Relaxed surfaces of Br2Ge (R-3m)

Miller indices refer to the conventional cell with roughly a = 4.0 Å, c = 19.5 Å. A slab's termination, or an adsorbate's site, needn't be the most stable one. Unless it was free, the lattice is the bulk crystal's, which may come from another functional.

A (0001) slab (4 Br and 2 Ge atoms), relaxed in r2SCAN+D4:
6
Lattice="4.0047 0 0 -2.0024 3.4682 0 0 0 23.5499" pbc="T T F"
Br 0 0 6.942
Ge 0 2.312 8.555
Br 2.002 1.156 10.167
Br 0 2.312 13.383
Ge 2.002 1.156 14.995
Br 0 0 16.608

A (1 0 -1 10) slab (18 Br and 9 Ge atoms), relaxed in r2SCAN+D4:
27
Lattice="4.0047 0 0 0 13.2294 0 0 0 29.0774" pbc="T T F"
Br 0 7.089 6.815
Ge 2.002 4.944 7.808
Br 2.002 9.914 8.348
Br 0 3.365 8.555
Ge 0 8.229 9.049
Br 2.002 6.159 9.99
Br 0 13.188 10.382
Ge 2.002 11.21 11.317
Br 2.002 2.848 11.984
Br 0 9.545 12.093
Ge 0 1.103 12.75
Br 0 5.876 13.625
Br 2.002 12.412 13.624
Ge 2.002 4.137 14.539
Br 0 2.399 15.453
Br 2.002 9.092 15.453
Ge 0 7.171 16.327
Br 0 11.959 16.985
Br 2.002 5.427 17.093
Ge 2.002 10.294 17.761
Br 0 8.316 18.695
Br 2.002 2.115 19.088
Ge 0 0.045 20.028
Br 0 4.91 20.522
Br 2.002 11.59 20.73
Ge 2.002 3.331 21.269
Br 0 1.186 22.262

A (10-17) slab (16 Br and 8 Ge atoms), relaxed in r2SCAN+D4:
24
Lattice="4.0047 0 0 -2.0024 10.3372 0 0 0 30.0863" pbc="T T F"
Br 0 9.031 6.772
Ge 2.002 6.759 7.429
Br 0 5.083 7.94
Br 0 1.253 8.715
Ge 0 9.833 9.148
Br 2.002 7.64 9.759
Br 2.002 4.147 11.282
Ge 0 2.012 11.947
Br 2.002 0.26 12.428
Br 0 6.761 13.179
Ge 2.002 5.003 13.674
Br 0 2.874 14.34
Br 2.002 9.655 15.746
Ge 0 7.527 16.413
Br 2.002 5.768 16.908
Br 2.002 1.932 17.658
Ge 0 0.18 18.139
Br 0 8.382 18.805
Br 0 4.889 20.327
Ge 2.002 2.697 20.938
Br 0 0.939 21.372
Br 2.002 7.446 22.146
Ge 0 5.771 22.657
Br 2.002 3.498 23.314

A (01-15) slab (12 Br and 6 Ge atoms), relaxed in r2SCAN+D4:
18
Lattice="4.0047 0 0 2.0024 8.6477 0 0 0 30.6685" pbc="T T F"
Br 4.005 3.409 6.689
Ge 2.002 3.848 8.383
Br 2.002 1.472 9.157
Br 4.005 4.395 10.674
Ge 4.005 1.998 11.391
Br 2.002 7.406 12.11
Br 2.002 2.362 13.168
Ge 4.005 7.804 13.886
Br 4.005 5.365 14.612
Br 2.002 8.362 16.056
Ge 2.002 5.923 16.783
Br 2.002 2.717 17.5
Br 4.005 6.321 18.559
Ge 4.005 3.081 19.277
Br 4.005 0.684 19.995
Br 2.002 3.608 21.511
Ge 2.002 1.231 22.285
Br 4.005 1.67 23.98
